Relaxed structures from a DFT study of these cases:
- an O vacancy near the interface of amorphous SiO2 on amorphous InGaZnO4 (model 2)
- an O vacancy with added H near the interface of amorphous SiO2 on amorphous InGaZnO4 (model 2)

They can include metastable forms and reference structures, such as a clean host or a free molecule. Learned potentials proposed many of the starting structures, and made any amorphous part.

A periodic cell (Ga20HIn20O149Si35Zn20, charge +3), relaxed in r2SCAN:
245
Lattice="11 0 0 0 11 0 0 0 26.7144" pbc="T T T"
In 8.42 5.857 0.047
O 6.993 1.498 0.136
O 3.523 9.05 0.122
Zn 9.002 1.17 0.156
Zn 10.759 3.523 0.533
O 7.235 4.001 0.507
O 6.69 6.936 0.704
Zn 5.837 0.194 0.832
O 6.731 9.507 0.832
O 9.71 10.535 0.901
Ga 2.53 10.495 1.046
Zn 2.659 7.57 1.18
O 9.717 7.77 1.153
O 3.903 6.227 1.649
O 4.197 0.103 1.727
Zn 2.418 2.508 1.67
O 9.6 2.441 1.842
O 1.435 9.147 1.786
O 1.064 4.065 1.955
O 1.58 0.831 2.11
O 9.083 5.342 2.059
In 8.47 9.198 2.104
Zn 10.564 0.665 2.335
Zn 10.723 6.602 2.255
In 7.868 3.491 2.503
In 5.679 6.664 2.522
O 3.53 3.279 2.985
In 2.797 5.191 3.102
O 1.429 6.808 3.063
O 6.592 2.037 3.267
O 7.43 7.699 3.339
Ga 4.541 10.319 3.391
O 8.974 10.733 3.462
In 10.943 3.507 3.592
O 6.74 5.106 3.643
Ga 1.653 8.622 3.599
O 3.561 8.78 3.65
Ga 8.451 6.061 3.718
O 6.336 10.226 3.72
Zn 4.839 2.388 4.03
Zn 1.887 0.799 4.14
Ga 7.432 0.671 4.164
O 0.183 1.636 4.31
O 9.982 6.874 4.325
O 3.786 0.642 4.445
O 9.109 4.057 4.361
O 4.422 6.268 4.359
O 0.885 9.998 4.617
O 1.578 4.559 5.012
Zn 6.876 8.751 5.002
Zn 10.107 0.109 5.085
Ga 5.705 5.233 5.337
Ga 3.768 7.738 5.395
O 8.55 1.282 5.514
O 1.861 7.856 5.534
O 4.629 3.663 5.646
In 0.432 6.306 5.699
O 6.76 6.86 5.948
O 4.995 9.064 5.969
Ga 2.8 3.616 6.13
O 6.007 1.034 6.2
In 8.968 3.162 6.31
O 8.155 9.521 6.283
O 2.415 1.813 6.439
In 4.167 0.125 6.482
Ga 1.027 9.462 6.479
O 7.069 4.379 6.556
O 9.747 5.334 6.776
Ga 8.041 5.948 6.888
O 4.198 6.598 6.938
O 10.925 10.967 6.909
Zn 7.657 0.292 7.09
Zn 6.024 2.729 7.169
O 2.603 9.893 7.319
Ga 0.824 1.475 7.397
O 10.76 2.983 7.431
Zn 5.68 7.823 7.409
O 10.806 8.354 7.582
Ga 8.994 8.789 7.712
O 1.336 6.236 7.778
O 2.811 4.115 7.933
O 7.927 2.075 7.978
Zn 0.18 4.703 8.096
Ga 3.172 5.955 8.297
O 8.163 7.113 8.351
O 4.325 0.618 8.594
Zn 3.213 2.436 8.852
O 5.476 3.047 9.008
O 8.258 9.884 8.998
O 1.475 1.48 9.135
Ga 0.659 7.535 9.142
O 5.413 8.664 9.059
In 3.567 9.634 9.129
O 2.588 7.596 9.592
Ga 8.22 2.49 9.705
O 10.592 5.978 9.666
O 7.821 4.464 9.781
O 4.481 5.788 9.751
Ga 8.777 6.067 9.807
Ga 5.863 4.543 9.944
O 9.714 1.483 10.16
Zn 9.624 10.52 10.212
In 5.198 1.269 10.384
H 0.324 4.585 10.409
O 0.051 9.003 10.435
Ga 0.432 2.031 10.506
In 6.914 8.87 10.458
O 3.601 2.559 10.818
O 0.48 3.831 11.022
O 3.337 10.537 10.98
Ga 3.801 7.06 11.128
O 7.159 1.999 11.155
O 8.071 7.043 11.192
O 5.905 10.559 11.387
O 8.527 9.744 11.741
In 1.464 10.057 11.678
Ga 3.72 3.967 11.883
O 5.698 4.547 11.859
O 5.446 7.803 11.863
O 0.778 1.073 12.023
O 3.131 5.695 12.249
O 2.829 8.302 12.303
In 9.658 8.123 12.411
Zn 10.753 4.722 12.606
O 10.943 6.529 12.553
In 7.366 0.302 12.677
Zn 7.001 3.286 12.726
In 6.761 6.332 12.829
In 4.349 9.71 12.757
Zn 1.553 7.209 13.248
O 0.391 9.086 13.382
O 2.944 3.403 13.453
O 8.197 4.62 13.485
O 6.069 1.912 13.619
In 1.252 1.99 13.8
O 2.388 10.703 13.751
O 8.884 0.783 13.881
O 10.446 3.368 13.876
O 8.242 7.457 13.904
O 5.624 10.525 14.183
In 3.427 5.155 14.426
O 5.324 6.223 14.428
Si 1.165 9.985 14.532
Si 9.175 4.007 14.713
Si 5.556 1.016 14.879
O 0.135 0.156 14.988
Si 9.493 0.037 15.146
O 2.128 6.622 15.113
O 9.013 9.495 15.22
O 4.09 1.467 15.366
Si 8.214 8.11 15.404
O 8.218 3.011 15.525
O 1.678 2.62 15.642
O 4.075 8.253 15.595
Si 5.349 7.254 15.728
O 9.787 5.063 15.784
O 6.639 8.188 15.783
O 1.561 9.086 15.793
Si 2.569 7.872 16.109
O 6.551 1.123 16.154
Si 3.152 2.474 16.203
O 3.92 4.015 16.209
O 9.136 0.748 16.539
Si 7.941 1.827 16.605
O 8.899 7.297 16.592
O 5.133 6.246 16.97
Si 9.382 5.863 17.155
Si 4.67 4.787 17.502
O 3.071 2.037 17.723
O 2.597 7.594 17.668
O 5.908 3.9 17.938
O 8.206 5.08 17.927
O 7.964 2.422 18.09
O 10.561 6.155 18.206
O 0.675 0.857 18.417
Si 7.397 3.847 18.589
O 3.599 4.918 18.664
Si 1.926 1.846 18.842
O 9.801 9.83 19.237
O 1.317 3.272 19.285
Si 2.565 7.986 19.255
O 2.976 9.523 19.5
Si 10.788 0.1 19.567
Si 10.835 6.601 19.758
O 1.096 7.602 19.768
O 2.806 1.156 20.011
O 3.61 7.093 20.079
O 7.389 3.901 20.187
Si 3.765 5.499 20.187
O 9.867 1.186 20.362
O 9.64 7.477 20.422
O 0.109 5.231 20.59
Si 9.225 9.038 20.583
O 0.898 10.538 20.617
Si 2.494 10.669 20.556
Si 1.22 4.051 20.704
O 5.247 5.262 20.696
O 7.63 9.094 20.925
O 2.639 4.761 21.064
Si 6.459 4.477 21.387
Si 9.325 0.629 21.795
O 0.939 2.903 21.804
O 9.752 10.016 21.823
O 7.702 0.583 21.884
O 3.106 10.564 22.017
O 5.816 3.264 22.231
Si 7.163 10.053 22.18
O 7.277 5.513 22.276
O 5.57 9.916 22.267
O 9.983 1.536 22.958
Si 4.35 10.649 23.016
Si 0.409 2.277 23.183
O 8.795 7.43 23.336
O 4.86 1.121 23.429
O 9.574 4.997 23.393
Si 8.228 5.913 23.509
Si 5.279 2.657 23.604
O 7.755 9.75 23.671
O 1.346 1.224 24.013
O 3.922 3.391 24.173
O 0.426 3.479 24.255
O 0.904 6.017 24.256
Si 8.82 8.712 24.32
O 3.849 9.937 24.371
Si 10.741 4.906 24.475
O 6.441 2.878 24.732
O 3.168 7.354 24.785
O 10.259 9.241 24.759
O 7.534 5.686 24.923
Si 3.968 8.659 25.327
Si 2.019 6.369 25.368
O 5.542 8.297 25.385
Si 1.19 1.261 25.63
Si 3.44 3.535 25.7
O 8.133 8.236 25.751
O 2.704 4.958 25.915
O 10.222 4.935 26.039
O 10.776 1.821 26.208
O 2.374 2.345 26.247
O 1.5 10.79 26.232
Si 6.356 2.959 26.345
Si 6.695 8.264 26.476
O 1.271 7.15 26.584
O 4.744 3.201 26.662
In 10.983 9.03 26.656

A periodic cell (Ga20HIn20O149Si35Zn20, charge +1), relaxed in r2SCAN:
245
Lattice="11 0 0 0 11 0 0 0 26.7144" pbc="T T T"
In 8.355 5.812 0.045
O 3.47 9.122 0.077
In 10.961 9.091 0.063
Zn 9.014 1.224 0.237
O 6.97 1.495 0.21
Zn 10.741 3.572 0.583
O 7.208 3.995 0.557
O 6.634 6.923 0.712
Zn 5.859 0.169 0.917
O 6.777 9.5 0.89
O 9.716 10.617 1.018
Ga 2.522 10.555 1.102
Zn 2.653 7.611 1.199
O 9.717 7.907 1.32
Zn 2.396 2.566 1.718
O 3.935 6.288 1.679
O 4.214 0.082 1.782
O 9.571 2.475 1.8
O 1.448 9.201 1.822
O 1.07 4.111 1.965
O 9.07 5.404 2.047
O 1.622 0.886 2.181
Zn 10.707 6.643 2.324
In 8.459 9.311 2.274
Zn 10.564 0.774 2.457
In 7.902 3.487 2.564
In 5.705 6.694 2.582
O 3.506 3.338 3.042
O 1.476 6.868 2.965
In 2.83 5.278 3.159
O 6.64 2.087 3.45
O 7.443 7.695 3.449
Ga 4.571 10.302 3.447
O 6.774 5.115 3.649
Ga 1.654 8.634 3.64
O 8.947 10.867 3.598
In 0.099 3.641 3.719
O 3.566 8.777 3.694
O 6.375 10.243 3.745
Ga 8.498 6.06 3.785
Zn 4.83 2.419 4.042
Zn 1.921 0.883 4.287
O 0.157 1.694 4.279
O 9.189 4.121 4.325
O 4.452 6.251 4.409
O 10.054 6.817 4.401
O 3.864 0.651 4.507
Ga 7.371 0.708 4.464
O 0.952 10.058 4.645
O 1.548 4.67 5.082
Zn 6.898 8.722 5.104
Zn 10.132 0.134 5.179
Ga 5.772 5.169 5.331
Ga 3.749 7.716 5.436
O 1.837 7.829 5.543
O 8.648 1.351 5.743
O 4.626 3.659 5.68
O 5.061 9.007 5.947
In 0.289 6.404 6.047
O 6.189 0.967 6.22
Ga 2.778 3.666 6.152
O 6.673 6.699 6.164
O 8.287 9.574 6.162
O 2.341 1.859 6.321
In 9.08 3.284 6.264
O 7.13 4.191 6.419
In 4.337 0.036 6.498
Ga 1.132 9.52 6.492
O 9.621 5.304 7.012
O 3.999 6.685 7.02
O 0.027 10.999 6.969
Zn 6.069 2.738 7.158
Zn 7.885 0.327 7.303
Ga 7.818 5.788 7.327
O 2.729 9.92 7.318
O 10.894 8.334 7.412
Ga 0.897 1.519 7.482
O 10.725 2.935 7.517
Zn 5.587 7.754 7.492
Ga 9.076 8.823 7.614
O 2.794 4.139 7.924
O 1.081 6.125 8.139
Ga 2.991 5.99 8.369
O 8.295 7.337 8.363
O 7.729 1.999 8.465
Zn 10.946 4.583 8.489
O 4.49 0.671 8.562
Zn 3.426 2.495 8.861
O 8.411 10.071 8.851
O 5.322 3.158 9.005
O 5.519 8.845 8.987
O 7.382 5.125 9.068
O 1.724 1.587 9.153
Ga 0.691 7.824 9.209
In 3.613 9.726 9.219
O 2.599 7.729 9.548
In 6.095 1.292 9.804
O 4.249 5.817 9.774
Ga 8.718 2.759 9.889
Ga 5.754 4.747 9.87
Ga 8.813 6.188 9.868
O 0.541 9.577 9.978
O 9.709 4.391 10.141
Zn 9.863 10.555 10.078
O 10.028 1.506 10.167
O 10.405 7.087 10.286
In 7.037 8.944 10.396
H 3.572 2.936 10.645
Ga 0.753 1.887 10.656
O 3.445 10.508 11.096
O 7.469 2.283 11.21
Ga 3.7 7.019 11.161
O 7.949 7.139 11.209
O 6.237 10.749 11.206
O 6.028 4.863 11.648
O 8.785 9.774 11.621
O 1.155 3.41 11.67
O 5.335 7.904 11.792
In 1.57 9.89 11.766
Ga 3.023 3.762 11.857
Zn 10.657 4.657 12.021
O 0.797 0.787 12.114
O 2.887 5.597 12.25
In 9.683 7.973 12.343
O 2.726 8.14 12.335
In 7.764 0.511 12.477
In 6.74 6.45 12.812
In 4.4 9.637 12.764
Zn 6.305 3.396 12.855
O 10.75 6.296 12.921
O 4.224 3.474 13.24
Zn 1.481 6.931 13.256
O 0.336 9.027 13.404
O 10.014 3.496 13.603
O 6.416 1.674 13.658
In 0.379 1.935 13.753
O 7.702 4.742 13.781
O 9.305 0.735 13.86
O 8.181 7.621 13.903
O 2.547 10.351 13.851
O 5.654 10.327 14.212
In 3.687 5.151 14.263
O 5.306 6.495 14.391
Si 1.236 9.794 14.562
O 1.978 2.843 14.669
Si 8.896 4.089 14.658
Si 5.691 0.816 14.846
O 0.311 0.042 15.142
O 2.294 6.467 15.107
Si 9.649 10.962 15.235
O 4.245 1.404 15.287
Si 8.2 8.123 15.443
O 9.009 9.515 15.382
O 8.156 2.941 15.525
Si 3.119 2.454 15.73
O 9.709 4.951 15.797
Si 5.348 7.305 15.815
O 1.453 8.835 15.835
O 4.054 8.271 15.874
O 6.664 8.191 15.969
O 3.913 3.928 16.103
O 6.649 0.905 16.173
Si 2.551 7.703 16.155
O 9.263 0.805 16.538
Si 7.961 1.76 16.592
O 8.93 7.242 16.563
O 5.159 6.116 16.915
O 2.435 1.981 17.095
Si 9.334 5.794 17.135
Si 4.657 4.658 17.401
O 2.465 7.36 17.713
O 5.88 3.768 17.897
O 8.135 5.048 17.933
O 7.968 2.355 18.089
O 10.497 6.059 18.228
O 0.461 0.718 18.308
Si 1.743 1.721 18.507
Si 7.365 3.773 18.559
O 3.602 4.764 18.593
O 1.236 3.105 19.176
Si 2.501 7.816 19.267
O 9.795 9.677 19.31
O 2.843 0.993 19.46
O 2.956 9.346 19.49
Si 10.731 10.998 19.565
Si 10.792 6.462 19.78
O 1.041 7.481 19.849
Si 3.746 5.325 20.118
O 3.553 6.916 20.078
O 7.363 3.822 20.167
Si 2.545 10.664 20.346
O 9.813 1.069 20.376
O 9.615 7.332 20.501
Si 1.193 3.862 20.608
O 0.093 5.061 20.559
O 0.953 10.58 20.561
O 5.21 5.128 20.692
Si 9.237 8.904 20.667
O 2.624 4.542 20.962
O 7.647 8.984 21.023
Si 6.46 4.404 21.38
O 0.944 2.719 21.727
Si 9.338 0.528 21.832
O 3.243 10.813 21.779
O 7.718 0.486 21.935
O 9.798 9.92 21.87
O 7.273 5.476 22.245
Si 7.164 9.97 22.246
O 5.862 3.2 22.278
O 5.571 9.861 22.29
Si 4.334 10.656 22.945
O 9.996 1.46 22.973
Si 0.423 2.217 23.161
O 9.568 4.978 23.374
O 8.79 7.392 23.375
O 4.89 1.07 23.498
Si 8.21 5.871 23.5
Si 5.3 2.616 23.653
O 7.753 9.692 23.741
O 1.357 1.206 24.041
O 3.94 3.365 24.197
O 0.45 3.486 24.152
O 3.713 9.85 24.198
O 0.902 6.015 24.276
Si 8.822 8.655 24.389
Si 10.741 4.891 24.454
O 6.445 2.841 24.791
O 3.198 7.326 24.826
O 7.496 5.623 24.9
O 10.244 9.199 24.853
Si 3.937 8.696 25.303
Si 2.01 6.378 25.399
O 5.539 8.437 25.422
Si 1.171 1.29 25.658
Si 3.435 3.536 25.72
O 8.12 8.141 25.797
O 2.698 4.956 25.924
O 10.191 4.914 26.007
O 10.759 1.886 26.182
O 2.365 2.36 26.26
O 1.462 10.835 26.294
Si 6.339 2.942 26.404
Si 6.684 8.274 26.526
O 1.263 7.168 26.602
O 4.727 3.205 26.697

A periodic cell (Ga20HIn20O149Si35Zn20, charge +1), relaxed in r2SCAN:
245
Lattice="11 0 0 0 11 0 0 0 26.7144" pbc="T T T"
In 10.982 9.047 0.036
In 8.389 5.829 0.081
O 3.467 9.095 0.06
Zn 9.02 1.18 0.233
O 6.985 1.476 0.196
Zn 10.718 3.539 0.613
O 7.228 3.986 0.56
O 6.638 6.924 0.701
O 6.775 9.496 0.888
Zn 5.874 0.182 0.961
O 9.735 10.558 0.983
Ga 2.53 10.526 1.089
Zn 2.66 7.587 1.199
O 9.718 7.815 1.256
Zn 2.357 2.56 1.713
O 3.934 6.268 1.69
O 4.215 0.036 1.79
O 9.55 2.424 1.805
O 1.447 9.172 1.809
O 1.024 4.085 2.012
O 9.076 5.355 2.078
O 1.617 0.857 2.15
In 8.479 9.246 2.231
Zn 10.708 6.584 2.325
Zn 10.56 0.732 2.441
In 7.894 3.46 2.576
In 5.709 6.68 2.574
O 3.518 3.33 2.982
O 1.47 6.842 2.966
In 2.828 5.255 3.177
O 6.611 2.033 3.389
O 7.459 7.669 3.43
Ga 4.56 10.28 3.471
O 8.956 10.814 3.54
O 6.754 5.096 3.636
Ga 1.639 8.603 3.634
O 3.543 8.765 3.708
In 0.064 3.61 3.787
Ga 8.489 6.018 3.808
O 6.365 10.213 3.75
Zn 4.818 2.41 4.022
Zn 1.925 0.831 4.229
O 0.179 1.646 4.271
Ga 7.384 0.671 4.396
O 9.15 4.087 4.386
O 4.44 6.267 4.419
O 10.052 6.783 4.408
O 3.852 0.644 4.497
O 0.928 10.025 4.632
O 1.551 4.644 5.088
Zn 6.89 8.712 5.096
Zn 10.107 0.115 5.162
Ga 5.74 5.166 5.318
Ga 3.737 7.73 5.454
O 8.618 1.333 5.649
O 4.585 3.657 5.618
O 1.818 7.803 5.554
In 0.285 6.366 6.049
O 5.028 9.044 5.963
O 6.674 6.77 6.112
O 8.293 9.596 6.12
Ga 2.781 3.629 6.157
O 6.153 0.978 6.269
O 2.413 1.804 6.358
In 9 3.243 6.369
O 7.051 4.263 6.41
In 4.265 0.125 6.541
Ga 1.112 9.507 6.478
O 0.011 0 6.962
O 9.583 5.337 7.05
O 4.001 6.693 7.049
Zn 6.117 2.714 7.213
Zn 7.835 0.402 7.293
O 10.86 3.019 7.348
Ga 7.793 5.851 7.276
O 2.701 9.89 7.309
Ga 0.906 1.52 7.443
O 10.889 8.348 7.444
Zn 5.594 7.791 7.464
Ga 9.082 8.878 7.573
O 2.792 4.138 7.918
O 8.054 2.293 8.147
O 1.052 6.118 8.162
Ga 2.966 5.973 8.366
O 8.268 7.425 8.366
Zn 10.893 4.571 8.469
O 4.401 0.606 8.65
O 8.425 10.159 8.805
Zn 3.348 2.566 8.963
O 5.372 3.09 8.955
O 7.317 5.242 9.021
O 5.496 8.744 9.05
O 1.617 1.619 9.157
Ga 0.678 7.823 9.216
In 3.592 9.652 9.193
O 2.588 7.69 9.563
Ga 5.738 4.712 9.725
Ga 8.599 2.716 9.831
O 4.162 5.7 9.827
Ga 8.771 6.223 9.829
O 0.587 9.587 10.013
Zn 9.932 10.585 9.989
O 9.589 4.403 10.128
O 9.934 1.52 10.325
O 10.367 7.105 10.29
In 7.115 8.985 10.286
In 5.377 1.288 10.4
Ga 0.688 2.035 10.648
O 3.74 2.516 10.972
O 7.328 2.196 11.114
O 3.533 10.449 11.105
H 0.836 3.573 11.232
Ga 3.631 6.976 11.185
O 7.894 7.122 11.21
O 6.209 10.601 11.371
O 8.845 9.748 11.531
O 5.891 4.713 11.588
O 5.25 7.781 11.85
In 1.61 9.995 11.787
Ga 4.089 3.98 11.928
Zn 10.545 4.644 11.918
O 0.97 0.991 12.117
O 3.028 5.472 12.331
In 9.667 7.942 12.315
O 2.634 8.105 12.321
In 7.871 0.493 12.351
In 6.666 6.435 12.791
In 4.475 9.567 12.773
O 10.745 6.24 12.889
Zn 6.592 3.365 13.066
Zn 1.427 6.957 13.296
O 0.307 9.026 13.424
O 6.448 1.52 13.593
O 10.179 3.497 13.611
O 4.691 3.646 13.633
O 7.91 4.773 13.595
O 9.367 0.743 13.781
O 2.526 10.344 13.831
In 0.495 1.901 13.867
O 8.144 7.642 13.887
In 3.609 5.169 14.421
O 5.569 10.246 14.351
O 5.332 6.479 14.456
O 2.124 2.923 14.62
Si 9.025 4.128 14.607
Si 1.23 9.778 14.568
Si 5.713 0.766 14.853
O 0.318 0.048 15.141
O 2.221 6.506 15.163
Si 9.643 10.997 15.183
O 4.296 1.412 15.327
O 8.146 3.012 15.401
Si 8.195 8.153 15.425
O 8.95 9.581 15.366
Si 3.179 2.467 15.761
O 9.762 4.966 15.797
Si 5.362 7.307 15.861
O 4.054 8.259 15.903
O 1.463 8.876 15.877
O 6.69 8.173 16.035
O 6.7 0.958 16.153
O 3.881 3.935 16.235
Si 2.546 7.733 16.211
O 9.312 0.921 16.445
Si 7.994 1.851 16.523
O 9.018 7.284 16.495
O 2.361 1.942 17.035
O 5.14 6.139 16.981
Si 9.369 5.845 17.118
Si 4.659 4.682 17.487
O 2.47 7.377 17.764
O 5.901 3.799 17.938
O 8.133 5.138 17.896
O 8.046 2.47 18.008
O 10.522 6.086 18.222
O 0.443 0.715 18.31
Si 1.733 1.71 18.488
Si 7.403 3.847 18.549
O 3.609 4.775 18.677
O 1.265 3.101 19.171
Si 2.51 7.818 19.327
O 9.812 9.664 19.31
O 2.852 0.981 19.416
O 2.968 9.345 19.537
Si 10.731 10.995 19.576
Si 10.798 6.459 19.79
O 1.046 7.476 19.893
O 3.555 6.92 20.149
O 7.404 3.876 20.157
Si 3.744 5.328 20.202
O 9.799 1.063 20.371
Si 2.556 10.685 20.355
O 0.086 5.041 20.539
O 9.61 7.321 20.496
Si 1.191 3.847 20.614
O 0.963 10.605 20.57
Si 9.237 8.895 20.665
O 5.212 5.115 20.759
O 2.605 4.539 21.017
O 7.645 8.976 21.006
Si 6.489 4.393 21.4
O 0.923 2.695 21.716
Si 9.325 0.52 21.83
O 3.262 10.873 21.778
O 7.705 0.475 21.914
O 9.797 9.915 21.861
Si 7.155 9.959 22.231
O 5.915 3.154 22.266
O 7.285 5.46 22.279
O 5.562 9.843 22.27
Si 4.345 10.655 22.946
O 9.98 1.45 22.971
Si 0.413 2.197 23.161
O 9.582 4.976 23.389
O 8.789 7.392 23.367
O 4.939 1.045 23.52
Si 8.227 5.869 23.526
Si 5.343 2.597 23.654
O 7.757 9.693 23.72
O 1.349 1.183 24.031
O 3.974 3.342 24.182
O 0.449 3.463 24.15
O 3.706 9.834 24.177
O 0.919 5.986 24.274
Si 8.824 8.657 24.379
Si 10.754 4.871 24.472
O 6.487 2.847 24.785
O 3.213 7.306 24.802
O 10.256 9.186 24.828
O 7.53 5.634 24.934
Si 3.939 8.681 25.287
Si 2.035 6.352 25.387
O 5.542 8.436 25.404
Si 1.179 1.27 25.654
Si 3.461 3.509 25.707
O 8.118 8.169 25.787
O 2.73 4.934 25.908
O 10.21 4.893 26.024
O 10.77 1.863 26.19
O 2.378 2.343 26.241
O 1.479 10.811 26.274
Si 6.368 2.933 26.402
Si 6.681 8.278 26.516
O 1.286 7.142 26.588
O 4.752 3.179 26.679

A periodic cell (Ga20HIn20O149Si35Zn20, charge +3), relaxed in r2SCAN:
245
Lattice="11 0 0 0 11 0 0 0 26.7144" pbc="T T T"
In 10.971 9.059 0.017
In 8.359 5.755 0.1
O 1.326 6.927 0.099
O 3.569 9.105 0.122
Zn 8.984 1.109 0.2
O 6.996 1.414 0.164
Zn 10.689 3.402 0.603
O 7.239 3.925 0.579
O 6.682 6.886 0.751
Zn 5.864 0.135 0.945
O 6.767 9.449 0.894
O 9.728 10.514 0.98
Ga 2.532 10.527 1.063
Zn 2.817 7.664 1.198
O 9.804 7.741 1.218
Zn 2.347 2.569 1.701
Zn 0.026 6.276 1.655
O 4.197 0.064 1.787
O 9.523 2.366 1.826
O 3.906 6.252 1.754
O 1.496 9.106 1.782
O 0.957 4.14 1.998
O 1.569 0.848 2.082
O 9.147 5.32 2.142
In 8.518 9.16 2.178
Zn 10.5 0.69 2.44
In 7.894 3.422 2.614
In 5.737 6.611 2.602
O 3.388 3.325 3.088
In 2.757 5.294 3.228
O 1.142 6.726 3.236
O 6.546 2.008 3.347
O 7.561 7.625 3.401
Ga 4.507 10.233 3.437
O 8.893 10.754 3.511
Ga 1.571 8.521 3.602
O 6.786 5.059 3.669
O 3.49 8.706 3.688
O 6.301 10.158 3.748
In 0.069 3.539 3.803
Ga 8.551 5.988 3.802
Zn 4.766 2.387 4.016
Zn 1.873 0.697 4.093
O 0.191 1.576 4.271
O 3.761 0.6 4.45
Ga 7.314 0.644 4.354
O 4.426 6.23 4.415
O 9.191 4.035 4.462
O 0.836 9.927 4.586
Zn 6.873 8.687 5.043
Zn 10.025 0.064 5.125
O 1.571 4.619 5.133
Ga 5.758 5.188 5.365
O 9.455 6.53 5.399
Ga 3.751 7.711 5.459
O 8.561 1.308 5.59
O 1.838 7.805 5.606
O 4.653 3.644 5.695
O 6.659 6.815 5.967
O 4.988 9.035 5.982
In 0.449 6.314 6.069
O 8.238 9.562 6.142
O 6.069 0.98 6.175
Ga 2.826 3.639 6.189
In 4.214 0.071 6.468
O 2.531 1.819 6.488
In 8.964 3.152 6.47
O 7.136 4.378 6.518
Ga 1.034 9.461 6.463
Ga 8.18 6.011 6.771
O 10.951 10.963 6.887
O 4.078 6.616 7.014
Zn 7.71 0.272 7.203
Zn 6.047 2.722 7.181
O 10.933 3.026 7.154
Ga 0.88 1.46 7.329
O 2.606 9.904 7.302
Zn 5.682 7.73 7.451
O 10.809 8.314 7.492
Ga 8.987 8.798 7.605
O 9.469 5.14 7.886
O 2.759 4.133 7.985
O 7.874 2.096 8.06
O 1.179 6.161 8.077
O 8.021 7.273 8.231
Ga 3.104 5.973 8.403
Zn 0.319 4.414 8.497
O 4.362 0.59 8.562
Zn 3.27 2.368 8.724
O 8.269 10.002 8.834
O 5.337 3.03 9.032
O 5.395 8.692 9.029
O 1.493 1.522 9.083
In 3.536 9.622 9.135
Ga 0.641 7.734 9.212
Ga 8.783 6.038 9.532
O 2.604 7.632 9.596
Ga 8.245 2.553 9.771
O 4.443 5.756 9.799
O 7.752 4.434 9.905
Ga 5.858 4.537 9.944
O 0.37 9.452 10.123
Zn 9.691 10.514 10.069
O 9.701 1.475 10.183
O 10.322 6.872 10.193
In 5.289 1.154 10.331
Ga 0.394 2.108 10.42
O 0.252 3.935 10.409
In 6.954 8.796 10.359
O 3.567 2.457 10.911
O 7.839 6.918 11.023
O 3.462 10.608 10.982
O 7.143 1.951 11.14
Ga 3.751 7.072 11.158
H 2.879 1.9 11.346
O 5.997 10.466 11.357
O 8.632 9.629 11.567
In 1.54 10.193 11.676
O 1.105 1.329 11.929
Ga 3.771 4.008 11.934
O 5.621 4.458 11.855
O 5.367 7.806 11.881
Zn 10.906 4.823 12.007
In 9.632 7.873 12.137
O 3.039 5.686 12.221
O 2.778 8.326 12.274
In 7.445 0.212 12.602
Zn 7.012 3.259 12.73
In 6.718 6.33 12.767
In 4.392 9.655 12.767
O 10.87 6.42 12.903
Zn 1.478 7.297 13.28
O 0.377 9.141 13.281
O 8.13 4.685 13.4
O 6.048 1.863 13.518
O 2.95 3.408 13.453
O 10.479 3.555 13.584
O 8.972 0.787 13.732
O 2.447 10.675 13.692
In 1.1 2.167 13.814
O 8.204 7.512 13.763
O 5.673 10.501 14.176
In 3.353 5.182 14.433
O 5.279 6.21 14.384
Si 1.185 9.998 14.442
Si 9.241 4.122 14.522
Si 5.582 1.014 14.821
O 0.174 0.202 14.886
Si 9.526 0.049 15.038
O 2.118 6.664 15.129
O 8.985 9.538 15.136
O 4.116 1.46 15.335
O 8.352 3.027 15.323
Si 8.231 8.122 15.275
O 4.092 8.283 15.546
O 1.682 2.652 15.65
O 9.836 5.073 15.7
Si 5.348 7.251 15.672
O 6.666 8.141 15.719
O 1.562 9.123 15.733
O 6.612 1.222 16.058
Si 2.585 7.928 16.082
Si 3.171 2.465 16.165
O 3.923 4.013 16.183
O 9.183 0.794 16.416
O 8.974 7.326 16.445
Si 8.025 1.914 16.459
O 5.101 6.265 16.93
Si 9.427 5.901 17.053
Si 4.687 4.792 17.459
O 2.631 7.666 17.644
O 3.093 2.018 17.686
O 8.068 2.527 17.942
O 5.955 3.931 17.861
O 8.231 5.167 17.861
O 10.589 6.193 18.136
O 0.707 0.848 18.416
Si 7.447 3.906 18.503
O 3.651 4.887 18.659
Si 1.965 1.838 18.82
Si 2.613 7.986 19.241
O 9.852 9.826 19.245
O 1.35 3.253 19.285
O 3.02 9.517 19.525
Si 10.83 0.101 19.575
Si 10.867 6.593 19.7
O 1.149 7.569 19.751
O 2.856 1.158 19.986
O 3.673 7.079 20.036
O 7.4 3.908 20.111
Si 3.8 5.484 20.175
O 9.896 1.175 20.374
O 9.69 7.468 20.4
O 0.11 5.213 20.528
Si 9.279 9.024 20.583
O 0.946 10.558 20.632
Si 2.543 10.682 20.554
Si 1.234 4.052 20.688
O 5.253 5.218 20.75
O 7.688 9.064 20.94
O 2.641 4.784 21.044
Si 6.502 4.426 21.367
Si 9.366 0.61 21.808
O 0.954 2.939 21.831
O 9.803 9.999 21.832
O 7.745 0.546 21.916
O 3.176 10.607 22.009
O 5.901 3.2 22.241
Si 7.22 10.01 22.201
O 7.342 5.435 22.276
O 5.626 9.857 22.277
O 10.013 1.532 22.966
Si 4.413 10.61 23.013
Si 0.435 2.279 23.197
O 8.806 7.371 23.373
O 4.965 1.053 23.479
O 9.601 4.953 23.476
Si 8.242 5.855 23.54
Si 5.362 2.601 23.621
O 7.807 9.703 23.698
O 1.365 1.206 24.018
O 3.984 3.306 24.191
O 0.455 3.45 24.312
O 3.863 9.851 24.325
O 0.913 5.986 24.406
Si 8.845 8.648 24.362
Si 10.755 4.864 24.567
O 6.499 2.845 24.774
O 10.291 9.158 24.812
O 7.525 5.631 24.947
O 3.147 7.313 24.936
Si 3.996 8.636 25.346
O 5.563 8.256 25.43
Si 2.059 6.261 25.506
Si 1.187 1.22 25.634
Si 3.488 3.427 25.715
O 8.148 8.179 25.793
O 2.784 4.858 25.961
O 10.222 4.889 26.139
O 10.768 1.76 26.215
O 1.498 10.743 26.232
O 2.383 2.283 26.268
Si 6.385 2.88 26.389
Si 6.717 8.223 26.526
O 4.77 3.091 26.699
